Relaxed crystal structures

Sr3Ta4O12 (Im-3), relaxed in r2SCAN:
{"group": "Im-3", "cell": {"a": 7.988}, "sites": [["Sr", "6b", 0, 0.5, 0.5], ["Ta", "8c", 0.25, 0.25, 0.25], ["O", "24g", 0, 0.2496, 0.2619]]}

K3W4O12 (Im-3m), relaxed in r2SCAN:
{"group": "Im-3m", "cell": {"a": 7.783}, "sites": [["K", "6b", 0, 0.5, 0.5], ["W", "8c", 0.25, 0.25, 0.25], ["O", "24h", 0, 0.2511, 0.2511]]}

La3Ti4O12 (Im-3), relaxed in r2SCAN:
{"group": "Im-3", "cell": {"a": 7.8}, "sites": [["La", "6b", 0, 0.5, 0.5], ["Ti", "8c", 0.25, 0.25, 0.25], ["O", "24g", 0, 0.2388, 0.2781]]}

Tl3W4O12 (Im-3m), relaxed in r2SCAN:
{"group": "Im-3m", "cell": {"a": 7.88}, "sites": [["Tl", "6b", 0, 0.5, 0.5], ["W", "8c", 0.25, 0.25, 0.25], ["O", "24h", 0, 0.2493, 0.2493]]}

Sr3Mo4O12 (Im-3m), relaxed in r2SCAN:
{"group": "Im-3m", "cell": {"a": 7.863}, "sites": [["Sr", "6b", 0, 0.5, 0.5], ["Mo", "8c", 0.25, 0.25, 0.25], ["O", "24h", 0, 0.2545, 0.2545]]}

La3Ti4O12 (R32), relaxed in r2SCAN:
{"group": "R32", "cell": {"a": 5.515, "c": 26.903}, "sites": [["La", "6c", 0, 0, 0.255], ["La", "3b", 0, 0, 0.5], ["Ti", "6c", 0, 0, 0.1222], ["Ti", "6c", 0, 0, 0.3723], ["O", "9d", 0.5333, 0, 0], ["O", "9e", 0.5516, 0, 0.5], ["O", "18f", 0.4406, -0.0107, 0.2462]]}

Lu3Zr4O12 (R3), relaxed in r2SCAN:
{"group": "R3", "cell": {"a": 9.612, "c": 8.914}, "sites": [["Zr", "3a", 0, 0, 0], ["Lu", "9b", 0.2552, 0.2137, 0.3486], ["Zr", "9b", 0.7395, 0.7849, 0.6432], ["O", "9b", 0.2096, 0.1689, 0.1055], ["O", "9b", 0.7995, 0.8263, 0.8769], ["O", "9b", 0.1883, 0.966, 0.3923], ["O", "9b", 0.8251, 0.0318, 0.6046]]}

In3Sn4O12 (R3), relaxed in r2SCAN:
{"group": "R3", "cell": {"a": 9.55, "c": 8.893}, "sites": [["Sn", "3a", 0, 0, 0], ["In", "9b", 0.252, 0.2157, 0.3474], ["Sn", "9b", 0.7459, 0.7875, 0.6476], ["O", "9b", 0.2049, 0.1727, 0.1101], ["O", "9b", 0.807, 0.8221, 0.8776], ["O", "9b", 0.1983, 0.9754, 0.3924], ["O", "9b", 0.8208, 0.0266, 0.6067]]}

Ca3Ta4O12 (R32), relaxed in r2SCAN:
{"group": "R32", "cell": {"a": 5.55, "c": 27.191}, "sites": [["Ca", "6c", 0, 0, 0.2575], ["Ca", "3b", 0, 0, 0.5], ["Ta", "6c", 0, 0, 0.124], ["Ta", "6c", 0, 0, 0.3742], ["O", "9d", 0.5488, 0, 0], ["O", "9e", 0.572, 0, 0.5], ["O", "18f", 0.4232, -0.0091, 0.2469]]}

K3Mo4O12 (Im-3m), relaxed in r2SCAN:
{"group": "Im-3m", "cell": {"a": 7.771}, "sites": [["K", "6b", 0, 0.5, 0.5], ["Mo", "8c", 0.25, 0.25, 0.25], ["O", "24h", 0, 0.251, 0.251]]}

La3Ti4O12 (R-3c), relaxed in r2SCAN:
{"group": "R-3c", "cell": {"a": 11.04, "c": 13.443}, "sites": [["La", "18e", 0.5045, 0, 0.25], ["Ti", "6b", 0, 0, 0], ["Ti", "18d", 0.5, 0, 0], ["O", "18e", 0.2763, 0, 0.25], ["O", "18e", 0.7607, 0, 0.25], ["O", "36f", 0.2684, 0.494, 0.2437]]}

La3Ti4O12 (Pnma), relaxed in r2SCAN:
{"group": "Pnma", "cell": {"a": 22.089, "b": 7.776, "c": 5.451}, "sites": [["La", "4c", 0.0304, 0.25, 0.042], ["La", "4c", 0.1805, 0.25, 0.5536], ["La", "4c", 0.3048, 0.25, 0.0461], ["Ti", "8d", 0.0645, 0.5111, 0.5441], ["Ti", "8d", 0.1818, 0.5017, 0.0463], ["O", "4c", 0.0694, 0.25, 0.4681], ["O", "4c", 0.1939, 0.25, 0.1069], ["O", "4c", 0.3119, 0.25, 0.5005], ["O", "4c", 0.4315, 0.25, 0.1313], ["O", "8d", 0.0103, 0.5288, 0.2623], ["O", "8d", 0.1155, 0.0519, 0.8385], ["O", "8d", 0.1384, 0.5236, 0.3513], ["O", "8d", 0.2406, 0.0263, 0.7687]]}

La3Ti4O12 (Pmm2), relaxed in r2SCAN:
{"group": "Pmm2", "cell": {"a": 5.496, "b": 7.775, "c": 5.517}, "sites": [["La", "1a", 0, 0, 0.5], ["La", "1c", 0.5, 0, 0.0012], ["La", "1b", 0, 0.5, 0.495], ["Ti", "2g", 0, 0.2577, 0.0045], ["Ti", "2h", 0.5, 0.2586, 0.5042], ["O", "1a", 0, 0, 0.0581], ["O", "1b", 0, 0.5, 0.9459], ["O", "1c", 0.5, 0, 0.4449], ["O", "1d", 0.5, 0.5, 0.5522], ["O", "4i", 0.238, 0.2677, 0.2689], ["O", "4i", 0.2465, 0.2108, 0.7536]]}
